Computed properties of Hg2AsF (P3m1)

This crystal was derived from Hg2AsCl (P3m1; itself a randomly generated crystal) by replacing Cl by F.

How was it computed?
Structure relaxed by PBEsol in the program GPAW. Relaxed separately: the machine-learned potential SevenNet-0.

Computing times, on virtual CPUs of a shared server
Method | k-points | One run
PBEsol (GPAW) | 11×11×6 | 2.9 min on 4 CPUs
TPSS (VASP) | 11×11×6 | not given
SevenNet-0 | n/a | under 1 s on 1 CPU
One run is the wall time to compute the 4-atom cell from scratch, at fixed geometry with those k-points, plus any analysis of its bands, orbitals and charges, which differs between methods.

A machine-learned potential finds that this structure, once disturbed, distorts and gains at least 110 meV per atom. The density of states is a broadened average over interpolated bands, and can be 20% or more from the value at the Fermi level itself. The Fermi velocity is from interpolated bands, which at times puts it 10 to 20% too low.

Where are the atoms?
The crystal is trigonal (P3m1). Its primitive cell in POSCAR format:
Hg2AsF
1.0
4.0685 0 0
-2.0342 3.5234 0
0 0 6.3543
F As Hg
1 1 2
Direct
0 0 0.0206
0.3333 0.6667 0.447
0 0 0.6623
0.6667 0.3333 0.2187

What is known of its stability?
At 0 K, SevenNet-0 finds it unstable, with imaginary vibration at the zone centre (down to 51i cm⁻¹).

What does the calculation predict?
Property | PBEsol | SevenNet-0
Formation energy (eV/atom) | −0.378 | −0.407
Volume per atom (Å³) | 22.77 | 23.82
Density of states at E_F (states/eV per atom) | 0.29 | n/a
Mean Fermi velocity (10⁵ m/s) | 6.4 | n/a

It has no band gap in PBEsol, and the states at the Fermi level are mainly As p and Hg s.